Relaxed structures from a DFT study of As on Ga's site at the Ga core of the 90° Shockley partial in GaAs (F-43m)

They can include metastable forms and reference structures, such as a clean host or a free molecule. Learned potentials proposed many of the starting structures, and made any amorphous part.

The defect in the dipole's cell (As289Ga287), relaxed in r2SCAN:
576
Lattice="19.6274 -19.6999 0.0151 21.968 19.6999 -0.0305 0 0 16.0337" pbc="T T T"
Ga 22.714 -15.989 0.014
As 22.618 -13.533 0.011
Ga 17.994 -12.712 0.011
Ga 24.896 -12.668 0.004
As 10.979 -10.26 0.016
As 17.967 -10.249 0.009
As 24.876 -10.228 0.005
Ga 20.287 -9.433 0.01
As 20.328 -6.974 0.012
As 27.204 -6.98 0.008
Ga 15.698 -6.16 0.005
Ga 29.512 -6.192 0.024
Ga 8.593 -6.127 0.014
Ga 22.649 -6.147 0.013
As 8.494 -3.664 0.017
As 15.833 -3.693 0.005
As 22.779 -3.689 0.016
As 29.563 -3.743 0.021
Ga 3.808 -2.867 0.013
Ga 18.205 -2.879 0.012
Ga 25.11 -2.859 0.02
As 18.567 -0.432 0.015
Ga 1.108 0.418 0.021
Ga 20.9 0.424 0.016
As 35.442 2.812 -0.013
As 21.161 2.873 0.009
As 14.352 2.994 -0.001
Ga 16.694 3.733 0.009
Ga 23.502 3.705 0.014
As 30.604 6.103 0.011
As 16.694 6.166 0.006
As 23.593 6.162 0.006
Ga 32.94 6.946 -0.01
Ga 19.004 6.982 0.002
Ga 25.928 6.97 0.01
As 12.132 9.417 -0.007
As 19.019 9.428 -0.002
As 25.952 9.434 -0.001
Ga 14.439 10.188 0.006
Ga 21.321 10.26 -0.007
Ga 28.277 10.254 0.006
As 14.418 12.612 0.025
As 21.28 12.714 -0.016
As 28.246 12.722 -0.009
Ga 23.583 13.541 -0.016
As 23.475 15.997 -0.027
As 3.453 -0.415 0.084
Ga 7.917 0.416 0.068
Ga 30.6 3.614 0.052
Ga 31.882 -3.028 0.15
As 13.869 0.601 0.195
As 32.447 -0.639 0.558
Ga 11.306 0.628 1.522
As 34.71 -0.627 1.734
Ga 12.167 -6.085 1.945
As 12.212 -3.591 1.858
As 10.941 2.995 1.908
As 16.976 -16.822 2.006
Ga 19.275 -15.985 2.015
As 19.166 -13.53 2.013
As 26.037 -13.496 1.995
Ga 14.468 -12.751 2.013
Ga 21.469 -12.708 2.013
As 14.467 -10.264 2.008
As 21.441 -10.253 2.012
As 28.302 -10.244 1.996
Ga 30.609 -9.487 2.009
Ga 9.814 -9.406 2.026
Ga 16.798 -9.437 2.017
Ga 23.743 -9.418 2.014
As 30.601 -7.065 2.023
As 16.843 -6.964 2.022
As 23.78 -6.968 2.015
As 9.819 -6.909 2.015
Ga 19.183 -6.155 2.018
Ga 26.089 -6.146 2.015
As 5.023 -3.671 2.025
As 19.317 -3.693 2.026
As 26.205 -3.694 2.023
Ga 35.125 -3.037 1.97
Ga 21.665 -2.857 2.02
Ga 28.527 -2.894 2.049
Ga 14.634 -2.845 1.958
As 15.19 -0.376 2.023
As 22.004 -0.411 2.015
As 28.859 -0.444 2.029
Ga 24.387 0.416 1.996
Ga 39.276 0.423 1.966
Ga 17.526 0.452 2.006
As 4.233 2.877 2.003
As 17.739 2.889 2.026
As 24.658 2.868 2.007
Ga 34.152 3.568 1.99
Ga 20.058 3.713 2.014
Ga 27.042 3.65 2.027
Ga 6.479 3.768 1.972
Ga 13.214 3.809 2.02
As 27.097 6.127 2.007
As 34.106 6.073 1.986
As 13.27 6.225 1.995
As 20.135 6.162 2.007
Ga 29.445 6.929 2.033
Ga 8.688 7.032 1.953
Ga 15.578 6.983 2.016
Ga 22.451 6.99 2.008
As 15.58 9.412 2.018
As 22.476 9.446 2
As 29.463 9.422 2.008
Ga 17.872 10.24 2.002
Ga 24.793 10.27 2
As 17.831 12.684 1.993
As 24.762 12.732 1.992
Ga 20.115 13.522 1.987
Ga 27.079 13.565 1.998
As 20.007 15.973 1.971
Ga 22.283 16.815 1.974
As 21.966 19.272 1.982
Ga 32.907 -6.34 2.063
As 32.904 -3.939 2.132
Ga 7.336 -2.793 2.062
Ga 4.645 0.43 2.07
As 31.725 2.793 2.088
As 7.04 -0.336 2.206
Ga 31.19 0.39 2.332
As 11.769 -0.399 3.704
Ga 11.152 -2.809 3.925
As 38.097 -0.433 3.914
Ga 35.703 0.391 3.854
As 9.839 6.255 3.949
As 20.435 -16.821 4.017
Ga 22.721 -15.986 4.025
As 15.672 -13.55 4.012
As 22.615 -13.536 4.018
Ga 17.99 -12.72 4.016
Ga 24.902 -12.703 4.016
As 10.98 -10.27 4.023
As 17.969 -10.258 4.016
As 24.869 -10.258 4.015
Ga 13.3 -9.401 4.004
Ga 20.288 -9.437 4.016
Ga 27.162 -9.444 4.006
As 20.332 -6.979 4.017
As 27.172 -7.013 4.019
As 13.318 -6.904 3.985
Ga 29.472 -6.243 4.024
Ga 15.668 -6.104 4.009
Ga 22.65 -6.144 4.018
Ga 8.665 -6.021 4.028
As 36.239 -3.771 4.01
As 22.781 -3.692 4.019
As 15.762 -3.616 4.019
As 8.679 -3.506 4.033
Ga 3.782 -2.877 4.017
Ga 18.159 -2.852 4.015
Ga 25.108 -2.858 4.032
As 3.447 -0.421 4.02
As 25.433 -0.417 4.027
Ga 1.125 0.423 3.995
Ga 20.855 0.422 4.017
As 35.406 2.841 3.982
As 14.298 2.892 3.99
As 21.164 2.87 4.014
As 7.563 3.001 4
Ga 16.603 3.705 4.025
Ga 23.51 3.697 4.012
Ga 37.737 3.686 3.973
Ga 9.827 3.837 3.981
As 16.688 6.148 4.018
As 23.602 6.161 4.005
Ga 32.938 6.93 4.001
Ga 12.136 7.02 4.008
Ga 18.994 6.97 4.012
Ga 25.938 6.98 4.006
As 12.132 9.443 4.007
As 19.015 9.417 4.003
As 25.971 9.453 3.999
Ga 14.442 10.2 4.033
Ga 21.315 10.253 4.004
Ga 28.303 10.289 4.005
As 21.273 12.706 3.993
As 28.302 12.777 3.996
Ga 16.686 13.484 4.003
Ga 23.573 13.532 3.992
As 23.457 15.986 3.981
Ga 18.852 16.816 3.968
As 29.521 -3.832 4.05
Ga 31.803 -3.024 4.109
As 18.482 -0.406 4.062
Ga 27.805 0.341 4.117
Ga 14.047 0.446 4.058
As 28.169 2.811 4.051
Ga 30.578 3.583 4.111
As 30.602 6.081 4.058
As 14.421 12.62 4.057
Ga 8.059 0.614 4.301
As 31.45 -0.686 4.433
Ga 10.286 0.617 5.362
As 34.856 -0.479 5.935
Ga 39.255 0.413 5.931
As 10.942 2.93 5.923
As 16.954 -16.829 6.012
Ga 19.261 -15.997 6.02
As 19.156 -13.538 6.023
As 26.04 -13.494 6.031
Ga 14.496 -12.717 6.015
Ga 21.462 -12.715 6.024
As 21.432 -10.259 6.023
As 14.478 -10.243 6.005
As 28.309 -10.243 6.007
Ga 30.611 -9.464 6.026
Ga 9.814 -9.409 6.027
Ga 16.804 -9.422 6.012
Ga 23.734 -9.425 6.017
As 16.841 -6.953 6.004
As 23.766 -6.977 6.025
As 30.605 -7.04 6.032
As 9.822 -6.912 6.028
Ga 19.18 -6.152 6.014
Ga 26.073 -6.154 6.023
Ga 12.164 -6.069 6.01
As 4.997 -3.704 6.012
As 19.305 -3.696 6.01
As 26.179 -3.714 6.038
As 12.218 -3.574 6.014
Ga 21.648 -2.865 6.013
Ga 35.088 -2.938 6.003
Ga 7.296 -2.814 6.023
Ga 28.466 -2.831 6.019
As 21.953 -0.418 6.013
Ga 24.287 0.423 6.007
As 4.227 2.882 6.016
As 17.706 2.864 6.023
As 24.63 2.872 6.022
Ga 13.225 3.738 6.002
Ga 20.03 3.691 6.013
Ga 27.002 3.687 6.028
Ga 34.207 3.659 6.023
Ga 6.484 3.769 6.029
As 20.131 6.147 6.013
As 34.147 6.131 6.003
As 13.26 6.176 5.999
As 27.079 6.154 6.018
Ga 8.699 7.025 5.975
Ga 15.561 6.97 6.024
Ga 22.448 6.975 6.009
Ga 29.426 6.954 6.037
As 15.579 9.404 6.034
As 22.474 9.433 6.004
As 29.456 9.438 6.016
Ga 17.874 10.228 6.008
Ga 24.789 10.254 6.003
As 17.84 12.669 5.998
As 24.752 12.714 5.994
Ga 20.118 13.531 5.995
Ga 27.066 13.541 5.994
As 20.01 15.986 5.979
Ga 22.289 16.826 5.985
As 21.986 19.286 5.97
Ga 32.903 -6.272 6.074
As 32.875 -3.852 6.12
Ga 14.625 -2.786 6.059
As 28.992 -0.468 6.072
As 6.747 -0.401 6.1
Ga 4.466 0.42 6.057
Ga 17.32 0.425 6.075
As 31.892 2.774 6.115
As 14.925 -0.334 6.192
Ga 32.565 0.37 6.27
As 10.189 -0.392 7.651
Ga 10.801 -2.783 7.918
Ga 27.661 0.359 7.898
Ga 35.953 0.383 7.899
Ga 9.859 3.786 7.939
As 20.427 -16.824 8.026
Ga 22.712 -15.99 8.029
As 15.674 -13.535 8.024
As 22.619 -13.534 8.027
Ga 17.99 -12.708 8.027
Ga 24.898 -12.669 8.023
As 10.973 -10.269 8.034
As 17.959 -10.244 8.024
As 24.876 -10.229 8.022
Ga 13.303 -9.43 8.013
Ga 20.279 -9.433 8.025
Ga 27.178 -9.421 8.011
As 13.346 -6.951 7.992
As 20.311 -6.976 8.026
As 27.201 -6.982 8.023
Ga 22.629 -6.152 8.025
Ga 29.506 -6.19 8.035
Ga 8.59 -6.126 8.032
Ga 15.691 -6.144 8.018
As 36.237 -3.794 7.989
As 8.497 -3.666 8.035
As 15.819 -3.683 8.014
As 22.738 -3.7 8.03
As 29.546 -3.748 8.026
Ga 3.81 -2.866 8.029
Ga 18.182 -2.873 8.021
Ga 25.055 -2.862 8.019
As 18.52 -0.429 8.018
As 25.311 -0.42 8.039
As 38.25 -0.44 7.979
Ga 1.115 0.418 8.037
Ga 20.846 0.421 8.01
As 28.133 2.815 8.024
As 35.441 2.818 8.008
As 7.623 2.885 8.004
As 21.148 2.868 8.022
As 14.368 3.002 8.017
Ga 23.488 3.7 8.021
Ga 37.745 3.704 7.999
Ga 16.651 3.76 8.023
As 30.592 6.067 8.03
As 9.838 6.216 7.966
As 16.719 6.188 8.023
As 23.589 6.158 8.019
Ga 32.923 6.932 8.005
Ga 12.134 6.998 7.998
Ga 19.016 6.996 8.017
Ga 25.922 6.973 8.023
As 12.134 9.421 8.003
As 19.03 9.438 8.014
As 25.949 9.435 8.014
Ga 14.433 10.214 8.036
Ga 21.328 10.265 8.008
Ga 28.275 10.251 8.021
As 21.285 12.718 7.999
As 28.245 12.719 8.007
Ga 16.69 13.47 7.997
Ga 23.586 13.542 7.999
As 23.478 15.997 7.989
Ga 18.855 16.797 7.99
As 3.457 -0.415 8.098
Ga 7.898 0.407 8.08
Ga 30.546 3.56 8.07
As 14.408 12.645 8.065
Ga 31.85 -3.015 8.173
Ga 13.878 0.627 8.293
As 32.365 -0.624 8.605
Ga 11.635 0.619 9.32
As 34.674 -0.606 9.729
As 12.229 -3.573 9.872
As 10.966 2.936 9.917
As 16.982 -16.819 10.021
Ga 19.28 -15.983 10.03
As 19.165 -13.529 10.028
As 26.042 -13.5 10.01
Ga 14.459 -12.757 10.028
Ga 21.468 -12.709 10.029
As 14.458 -10.269 10.024
As 21.435 -10.255 10.026
As 28.305 -10.249 10.009
Ga 30.617 -9.502 10.022
Ga 9.812 -9.403 10.04
Ga 16.789 -9.435 10.033
Ga 23.736 -9.424 10.028
As 30.608 -7.081 10.025
As 16.827 -6.961 10.04
As 23.765 -6.976 10.027
As 9.823 -6.906 10.03
Ga 19.166 -6.158 10.035
Ga 26.072 -6.161 10.022
Ga 12.168 -6.061 9.961
As 5.025 -3.672 10.04
As 19.287 -3.697 10.043
As 26.158 -3.711 10.02
Ga 35.099 -3.013 9.994
Ga 21.627 -2.863 10.035
Ga 28.467 -2.913 10.025
Ga 14.665 -2.815 9.998
As 28.694 -0.456 9.958
As 21.892 -0.413 10.047
Ga 17.498 0.417 10.048
Ga 24.225 0.433 10.026
Ga 39.302 0.429 9.989
As 4.232 2.875 10.018
As 17.726 2.867 10.023
As 24.624 2.873 10.03
Ga 34.139 3.552 10.006
Ga 20.035 3.701 10.028
Ga 27.008 3.675 10.028
Ga 6.48 3.762 9.98
Ga 13.203 3.834 9.978
As 27.082 6.145 10.03
As 34.092 6.06 10.002
As 13.273 6.245 10.02
As 20.137 6.153 10.021
Ga 29.437 6.925 10.041
Ga 8.696 7.026 9.964
Ga 15.58 6.991 10.023
Ga 22.449 6.986 10.023
As 15.587 9.419 10.033
As 22.478 9.444 10.015
As 29.462 9.42 10.023
Ga 17.878 10.243 10.018
Ga 24.793 10.27 10.017
As 17.839 12.686 10.01
As 24.763 12.731 10.008
Ga 20.123 13.522 10.005
Ga 27.079 13.565 10.013
As 20.017 15.973 9.99
Ga 22.292 16.815 9.992
As 21.986 19.273 10.005
Ga 32.892 -6.293 10.109
Ga 7.339 -2.796 10.079
As 15.209 -0.406 10.084
Ga 4.646 0.428 10.086
As 31.691 2.745 10.118
As 32.853 -3.868 10.199
As 7.031 -0.341 10.223
Ga 30.972 0.364 10.354
As 11.746 -0.363 11.655
Ga 35.712 0.398 11.841
Ga 11.171 -2.759 11.928
As 38.102 -0.432 11.919
Ga 9.84 3.82 11.933
As 20.437 -16.822 12.034
Ga 22.723 -15.99 12.039
As 15.671 -13.548 12.027
As 22.614 -13.54 12.034
Ga 17.99 -12.72 12.03
Ga 24.901 -12.712 12.027
As 10.977 -10.272 12.038
As 17.966 -10.258 12.03
As 24.862 -10.269 12.029
Ga 27.156 -9.466 12.018
Ga 13.297 -9.401 12.021
Ga 20.285 -9.44 12.031
As 20.323 -6.982 12.031
As 27.155 -7.038 12.026
As 13.315 -6.905 12
Ga 29.467 -6.327 12.026
Ga 22.64 -6.152 12.031
Ga 15.667 -6.114 12.047
Ga 8.669 -6.013 12.039
As 29.45 -3.918 12.013
As 36.239 -3.766 12.015
As 22.756 -3.698 12.032
As 8.694 -3.499 12.046
Ga 3.788 -2.877 12.033
Ga 25.077 -2.871 12.026
As 3.461 -0.42 12.046
As 25.329 -0.419 12.023
Ga 1.139 0.423 12.019
Ga 14.024 0.426 12.044
Ga 27.646 0.385 11.957
As 35.414 2.844 11.99
As 14.292 2.88 11.966
As 21.158 2.874 12.034
As 7.566 3 12.011
Ga 16.594 3.693 12.01
Ga 23.497 3.711 12.031
Ga 37.745 3.69 11.985
As 16.691 6.138 12.022
As 9.841 6.243 11.962
As 23.598 6.171 12.029
Ga 32.935 6.928 12.016
Ga 12.136 7.014 12.024
Ga 18.995 6.965 12.021
Ga 25.932 6.993 12.028
As 12.133 9.437 12.032
As 19.018 9.413 12.018
As 25.97 9.463 12.021
Ga 14.443 10.194 12.042
Ga 21.317 10.25 12.019
Ga 28.303 10.294 12.019
As 21.278 12.703 12.009
As 28.305 12.782 12.011
Ga 16.691 13.487 12.017
Ga 23.577 13.531 12.009
As 23.464 15.985 11.999
Ga 18.856 16.816 11.98
As 15.762 -3.631 12.057
Ga 18.155 -2.861 12.05
As 18.501 -0.416 12.098
Ga 20.845 0.427 12.079
As 28.143 2.82 12.051
Ga 30.57 3.588 12.121
As 30.593 6.083 12.073
As 14.427 12.618 12.069
Ga 31.668 -3.05 12.203
Ga 8.046 0.612 12.309
As 31.144 -0.646 12.688
Ga 10.295 0.631 13.319
As 28.883 -0.617 13.81
As 34.812 -0.477 13.893
Ga 39.253 0.415 13.94
As 10.919 2.936 13.924
As 16.957 -16.828 14.025
Ga 19.264 -15.997 14.035
As 19.156 -13.539 14.038
As 26.038 -13.496 14.047
Ga 14.502 -12.714 14.032
Ga 21.462 -12.719 14.039
As 21.429 -10.263 14.038
As 14.481 -10.241 14.021
As 28.306 -10.249 14.023
Ga 30.61 -9.476 14.048
Ga 9.815 -9.407 14.042
Ga 16.81 -9.43 14.033
Ga 23.73 -9.435 14.032
As 16.851 -6.965 14.03
As 23.758 -6.987 14.037
As 9.821 -6.91 14.042
Ga 19.188 -6.158 14.037
Ga 26.066 -6.19 14.036
Ga 12.165 -6.076 14.025
As 5 -3.702 14.03
As 19.32 -3.7 14.036
As 26.135 -3.746 14.039
As 12.202 -3.577 14.026
Ga 28.443 -3.019 14.01
Ga 21.664 -2.864 14.044
Ga 35.081 -2.94 13.999
Ga 7.301 -2.821 14.028
As 4.229 2.881 14.034
As 17.72 2.884 14.023
As 24.628 2.881 14.041
Ga 13.199 3.711 13.95
Ga 20.049 3.705 14.035
Ga 26.994 3.689 14.033
Ga 34.23 3.67 14.034
Ga 6.485 3.768 14.036
As 34.152 6.14 14.018
As 13.263 6.154 14.024
As 20.131 6.156 14.031
As 27.081 6.155 14.035
Ga 8.697 7.019 13.98
Ga 15.564 6.953 14.023
Ga 22.448 6.983 14.032
As 15.582 9.385 14.039
As 22.474 9.438 14.025
As 29.455 9.445 14.031
Ga 17.874 10.22 14.02
Ga 24.79 10.259 14.025
As 17.843 12.664 14.009
As 24.754 12.717 14.015
Ga 20.12 13.527 14.009
Ga 27.068 13.542 14.01
As 20.015 15.983 13.989
Ga 22.292 16.825 13.999
As 21.984 19.285 13.983
As 30.605 -7.052 14.054
Ga 32.904 -6.294 14.079
As 32.872 -3.868 14.129
Ga 14.605 -2.838 14.1
As 6.766 -0.405 14.128
As 21.989 -0.417 14.054
Ga 4.478 0.421 14.086
Ga 24.318 0.434 14.052
Ga 17.415 0.454 14.107
As 31.907 2.804 14.126
Ga 29.426 6.964 14.051
As 15.006 -0.346 14.182
Ga 32.557 0.405 14.358
As 10.245 -0.391 15.656
Ga 10.804 -2.804 15.944
Ga 35.919 0.365 15.895
Ga 9.84 3.804 15.926
As 20.427 -16.823 16.044
As 15.676 -13.538 16.04
Ga 13.31 -9.431 16.03
Ga 27.179 -9.421 16.028
As 13.35 -6.952 16.007
As 36.241 -3.797 15.985
As 25.521 -0.419 15.99
As 38.23 -0.44 15.975
Ga 27.931 0.4 15.998
As 28.196 2.85 16.013
As 7.617 2.888 16.023
Ga 37.746 3.699 16.013
As 9.831 6.226 15.984
Ga 12.129 6.992 16.012
Ga 16.691 13.464 16.005
Ga 18.857 16.797 15.994
